Relaxed structures: R-3m CaGa2As2(10-14) on P-3m1 AgScSe2(10-12)

1 cell of CaGa2As2(10-14) on 1 of AgScSe2(10-12), with [1-210] along [1-210]; the film is strained by −0.7% and −2.3% in the plane and +0.5% along its normal. The learned potential PET-MAD placed the film on the substrate, for up to three pairs of terminations. DFT then relaxed up to 6 Å on each side of the interface, with the rest of the substrate held and the rest of the film rigid, and the same atoms of each slab alone.

The interface (10 Ag, 16 As, 8 Ca, 16 Ga, 10 Sc and 20 Se atoms), relaxed in r2SCAN+rVV10:
80
Lattice="3.8851 0 0 0 9.4193 0 0 0 60.48" pbc="T T F"
Se 1.942 3.783 7.435
Se 1.943 0.106 7.791
Sc 3.883 1.993 7.895
Ag 1.937 6.944 8.121
Se 3.883 6.162 9.815
Ag 3.879 9.019 9.933
Sc 1.941 4.293 10.049
Se 0.001 2.423 10.458
Se 1.942 8.6 12.138
Ag 1.942 2.013 12.451
Sc 0 6.723 12.451
Se 1.942 4.845 12.765
Se 0 1.584 14.492
Ag 0 4.417 14.806
Sc 1.942 9.126 14.806
Se 0 7.249 15.119
Se 1.942 3.988 16.846
Sc 0 2.111 17.16
Ag 1.942 6.82 17.16
Se 1.942 0.233 17.474
Se 0 6.391 19.201
Sc 1.942 4.514 19.514
Ag 0 9.224 19.514
Se 0 2.637 19.828
Se 1.942 8.795 21.555
Ag 1.942 2.208 21.869
Sc 0 6.918 21.869
Se 1.942 5.041 22.182
Se 0 1.78 23.909
Ag 0 4.612 24.223
Sc 1.942 9.322 24.223
Se 3.883 7.449 24.536
Se 1.956 4.212 26.292
Sc 0.012 2.304 26.543
Ag 1.927 6.999 26.554
Se 1.953 0.48 26.864
Se 0.023 6.636 28.71
Sc 1.966 4.744 28.991
Se 0.023 2.873 29.154
Ag 1.975 8.608 29.153
Ga 0.031 1.736 31.386
As 1.974 0.251 31.519
Ca 0.032 7.362 31.599
As 1.974 5.166 31.768
Ga 0.033 3.841 32.511
Ga 1.977 9.377 34.098
As 0.034 7.949 34.643
Ca 1.977 5.748 34.724
As 0.035 3.559 34.952
Ga 1.977 2.07 35.329
Ga 0.036 7.725 37.2
As 1.978 6.281 37.717
As 1.975 1.873 37.84
Ca 0.034 4.076 37.778
Ga 0.033 0.429 38.357
Ga 1.978 6.069 40.227
As 0.035 4.625 40.744
Ca 1.977 2.42 40.805
As 0.033 0.217 40.867
Ga 1.976 8.192 41.384
Ga 0.036 4.412 43.254
Ca 0.034 0.764 43.832
As 1.978 2.969 43.771
As 1.975 7.98 43.894
Ga 0.033 6.536 44.411
Ga 1.978 2.756 46.281
As 0.035 1.313 46.798
As 0.033 6.324 46.921
Ca 1.977 8.527 46.859
Ga 1.976 4.88 47.438
Ga 0.036 1.075 49.292
As 1.977 9.041 49.782
As 1.975 4.63 49.939
Ca 0.032 6.857 49.916
Ga 0.033 3.188 50.47
Ga 1.975 8.63 52.311
Ca 1.971 5.213 52.862
As 0.031 7.318 52.927
Ga 1.969 1.537 52.993
As 0.027 2.997 53.062

The strained slab of R-3m CaGa2As2(10-14) alone (16 As, 8 Ca and 16 Ga atoms), relaxed in r2SCAN+rVV10:
40
Lattice="3.8851 0 0 0 9.4193 0 0 0 34.56" pbc="T T F"
As 1.984 0.237 6.576
Ga 0.042 1.692 6.649
As 1.985 5.329 6.651
Ca 0.042 7.432 6.747
Ga 0.043 4.017 7.257
Ga 1.986 9.398 9.16
Ca 1.986 5.719 9.669
As 0.043 7.953 9.659
As 0.043 3.52 9.781
Ga 1.986 2.092 10.315
Ga 0.046 7.73 12.166
Ca 0.044 4.082 12.745
As 1.988 6.287 12.683
As 1.986 1.878 12.807
Ga 0.043 0.435 13.323
Ga 1.989 6.074 15.193
As 0.045 4.631 15.71
As 0.043 0.222 15.834
Ca 1.987 2.426 15.772
Ga 1.986 8.198 16.35
Ga 0.046 4.418 18.22
As 1.988 2.975 18.737
Ca 0.044 0.77 18.799
As 1.986 7.985 18.861
Ga 0.043 6.542 19.377
Ga 1.989 2.762 21.247
As 0.045 1.318 21.764
Ca 1.987 8.533 21.826
As 0.043 6.329 21.888
Ga 1.986 4.886 22.404
Ga 0.046 1.08 24.258
As 1.987 9.046 24.748
As 1.985 4.636 24.906
Ca 0.042 6.862 24.882
Ga 0.043 3.194 25.436
Ga 1.986 8.636 27.278
Ca 1.981 5.219 27.828
As 0.041 7.324 27.893
Ga 1.979 1.542 27.96
As 0.037 3.003 28.028
